Relaxed surfaces of ZrC3Nb2 (P63/mmc)

Miller indices refer to the conventional cell with roughly a = 3.2 Å, c = 16.1 Å. A slab's termination, or an adsorbate's site, needn't be the most stable one. Unless it was free, the lattice is the bulk crystal's, which may come from another functional.

A (10-10) slab (24 C, 16 Nb and 8 Zr atoms), relaxed in r2SCAN:
48
Lattice="3.2095 0 0 0 16.1542 0 0 0 28.8975" pbc="T T F"
C 0 12.116 7.915
Nb 1.605 10.758 8.595
Nb 1.605 13.473 8.595
C 0 9.422 9.333
C 0 14.81 9.333
Zr 1.605 8.108 10.311
C 1.605 12.116 10.3
Zr 1.605 16.123 10.311
C 0 1.441 11.22
C 0 6.636 11.22
Nb 0 10.687 11.275
Nb 0 13.544 11.275
C 1.605 9.446 12.109
C 1.605 14.785 12.109
Nb 1.605 2.532 12.219
Nb 1.605 5.545 12.219
C 0 4.039 12.986
C 0 12.116 13.046
Zr 0 8.123 13.076
Zr 0 16.109 13.076
Nb 1.605 10.712 13.947
Nb 1.605 13.519 13.947
C 1.605 1.428 13.956
C 1.605 6.649 13.956
C 0 9.505 14.942
C 0 14.726 14.942
Nb 0 2.635 14.95
Nb 0 5.442 14.95
Zr 1.605 0.046 15.822
Zr 1.605 8.031 15.822
C 1.605 4.039 15.852
C 1.605 12.116 15.912
Nb 0 10.609 16.678
Nb 0 13.622 16.678
C 0 1.369 16.788
C 0 6.708 16.788
Nb 1.605 2.61 17.623
Nb 1.605 5.467 17.623
C 1.605 9.518 17.677
C 1.605 14.713 17.677
Zr 0 0.031 18.587
C 0 4.039 18.597
Zr 0 8.046 18.587
C 1.605 1.345 19.565
C 1.605 6.732 19.565
Nb 0 2.681 20.303
Nb 0 5.396 20.303
C 1.605 4.039 20.982

A (10-11) slab (24 C, 16 Nb and 8 Zr atoms), relaxed in r2SCAN with the first 19 atoms held:
48
Lattice="3.2095 0 0 1.6047 16.3916 0 0 0 27.3266" pbc="T T F"
C 3.209 3.037 11.609
C 1.605 8.582 11.623
C 1.605 0.308 12.079
Zr 3.209 7.018 12.294
C 1.605 13.727 12.508
C 1.605 5.453 12.965
C 3.209 10.998 12.978
Nb 3.209 1.321 13.194
Nb 3.209 4.125 13.676
Nb 1.605 9.438 13.65
Zr 3.209 14.978 13.663
Nb 1.605 12.243 14.133
C 1.605 2.566 14.348
C 3.209 8.111 14.362
C 1.605 16.228 14.819
Zr 1.605 6.546 15.033
C 3.209 13.256 15.247
C 3.209 4.982 15.704
C 1.605 10.526 15.718
C 3.209 11.865 7.893
Zr 3.209 16.012 8.298
Nb 1.605 10.385 8.373
Nb 1.605 13.103 8.65
C 3.209 8.963 8.851
C 3.209 0.759 9.327
Zr 1.605 7.522 9.603
C 3.209 14.311 9.726
C 3.209 5.891 10.233
C 1.605 11.475 10.245
Nb 1.605 1.727 10.576
Zr 1.605 15.413 10.934
Nb 1.605 4.658 11.031
Nb 3.209 9.91 11.003
Nb 3.209 12.756 11.363
Nb 1.605 0.858 15.854
Nb 1.605 3.668 16.347
Nb 3.209 8.919 16.288
Zr 1.605 14.519 16.538
Nb 3.209 11.875 16.841
C 3.209 2.133 17.083
C 1.605 7.676 17.083
C 3.209 15.844 17.57
Zr 3.209 6.064 17.72
C 1.605 12.702 17.759
C 1.605 4.626 18.459
Nb 3.209 0.539 18.564
Nb 3.209 3.193 18.994
C 1.605 1.762 19.469

A (20-21) slab (48 C, 32 Nb and 16 Zr atoms), relaxed in r2SCAN with the first 51 atoms held:
96
Lattice="3.2095 0 0 1.6047 32.4278 0 0 0 29.5387" pbc="T T F"
C 1.605 9.073 11.892
Zr 1.605 31.951 12
C 3.209 22.402 12.108
C 3.209 3.547 12.346
C 1.605 14.275 12.339
Nb 3.209 26.431 12.455
Zr 3.209 7.571 12.692
Nb 1.605 18.304 12.686
Nb 3.209 29.266 12.699
Nb 1.605 21.139 12.93
C 1.605 0.867 13.046
C 3.209 11.595 13.039
C 1.605 25.168 13.276
Zr 3.209 15.618 13.385
C 1.605 6.069 13.493
C 3.209 19.642 13.731
C 1.605 30.37 13.724
Nb 1.605 10.098 13.84
Nb 3.209 1.971 14.07
Nb 1.605 12.933 14.084
Zr 3.209 23.666 14.077
Nb 3.209 4.806 14.314
C 1.605 16.962 14.43
C 3.209 27.689 14.423
C 3.209 8.835 14.661
Zr 3.209 31.713 14.769
C 1.605 22.163 14.878
C 1.605 3.309 15.115
C 3.209 14.036 15.108
Nb 1.605 26.192 15.224
Zr 1.605 7.333 15.462
Nb 3.209 18.066 15.455
Nb 1.605 29.027 15.468
Nb 3.209 20.901 15.699
C 3.209 0.629 15.815
C 1.605 11.356 15.808
C 3.209 24.93 16.046
Zr 1.605 15.38 16.154
C 3.209 5.83 16.262
C 1.605 19.404 16.5
C 3.209 30.131 16.493
Nb 3.209 9.859 16.609
Nb 1.605 1.733 16.84
Zr 1.605 23.427 16.846
Nb 3.209 12.694 16.853
Nb 1.605 4.568 17.084
C 3.209 16.724 17.199
C 1.605 27.451 17.192
C 1.605 8.597 17.43
Zr 1.605 31.475 17.539
C 3.209 21.925 17.647
C 3.209 12.033 7.928
Nb 1.605 10.621 8.479
Nb 1.605 13.331 8.718
C 3.209 9.219 9.099
C 3.209 28.143 9.271
Zr 3.209 32.293 9.329
C 3.209 14.607 9.564
Nb 1.605 26.697 9.844
Nb 1.605 29.437 9.94
Zr 1.605 7.845 9.96
C 3.209 1.093 10.257
C 1.605 11.83 10.295
C 3.209 25.315 10.448
Zr 1.605 15.819 10.647
C 3.209 6.277 10.732
C 3.209 30.716 10.913
Nb 3.209 10.323 11.136
Zr 1.605 23.942 11.343
Nb 1.605 2.162 11.422
Nb 3.209 13.166 11.387
Nb 1.605 5.117 11.63
C 3.209 17.253 11.647
C 1.605 27.925 11.642
C 3.209 3.087 17.911
C 1.605 13.745 17.891
Nb 3.209 25.892 17.905
Zr 3.209 7.058 18.193
Nb 1.605 17.832 18.153
Nb 3.209 28.896 18.2
Nb 1.605 20.673 18.396
C 1.605 0.452 18.582
C 1.605 24.719 18.799
Zr 3.209 15.18 18.893
C 1.605 29.814 19.017
C 1.605 5.677 19.072
C 3.209 19.167 19.244
Nb 3.209 1.588 19.508
Zr 3.209 23.157 19.576
Nb 3.209 4.288 19.731
C 1.605 16.392 19.974
C 1.605 2.89 20.322
C 1.605 21.777 20.435
Nb 3.209 17.667 20.823
Nb 3.209 20.377 21.057
C 1.605 18.966 21.61
